Relaxed crystal structures

CdBr2 (R-3m), relaxed in r2SCAN+rVV10:
{"group": "R-3m", "cell": {"a": 3.981, "c": 18.873}, "sites": [["Cd", "3a", 0, 0, 0], ["Br", "6c", 0, 0, 0.2504]]}

CdI2 (P42/nmc), relaxed in r2SCAN+rVV10:
{"group": "P4_2/nmc", "origin": 1, "cell": {"a": 4.384, "c": 12.677}, "sites": [["Cd", "2a", 0, 0, 0], ["I", "4d", 0, 0.5, 0.1379]]}

SrCd2I6 (P-31m), relaxed in r2SCAN+rVV10:
{"group": "P-31m", "cell": {"a": 7.615, "c": 7.043}, "sites": [["Sr", "1a", 0, 0, 0], ["Cd", "2c", "1/3", "2/3", 0], ["I", "6k", 0.3581, 0, 0.2502]]}

BaCd2I6 (Cmmm), relaxed in r2SCAN+rVV10:
{"group": "Cmmm", "cell": {"a": 8.576, "b": 20.691, "c": 4.468}, "sites": [["Ba", "2a", 0, 0, 0], ["Cd", "4j", 0, 0.3292, 0.5], ["I", "8q", 0.226, 0.0973, 0.5], ["I", "4i", 0, 0.2475, 0]]}

CdI2 (P21/c), relaxed in r2SCAN+rVV10:
{"group": "P2_1/c", "cell": {"a": 7.141, "b": 9.355, "c": 7.385, "beta": 95.09}, "sites": [["Cd", "4e", 0.8772, 0.868, 0.1314], ["I", "4e", 0.2553, 0.878, 0.049], ["I", "4e", 0.7387, 0.8875, 0.4712]]}

CdIBr (P-3m1), relaxed in r2SCAN+rVV10:
{"group": "P-3m1", "cell": {"a": 4.127, "c": 13.115}, "sites": [["Cd", "2c", 0, 0, 0.2682], ["I", "2d", "1/3", "2/3", 0.1335], ["Br", "2d", "1/3", "2/3", 0.6171]]}

MgCd2I6 (P-31m), relaxed in r2SCAN+rVV10:
{"group": "P-31m", "cell": {"a": 7.305, "c": 6.896}, "sites": [["Mg", "1a", 0, 0, 0], ["Cd", "2c", "1/3", "2/3", 0], ["I", "6k", 0.3269, 0, 0.2471]]}
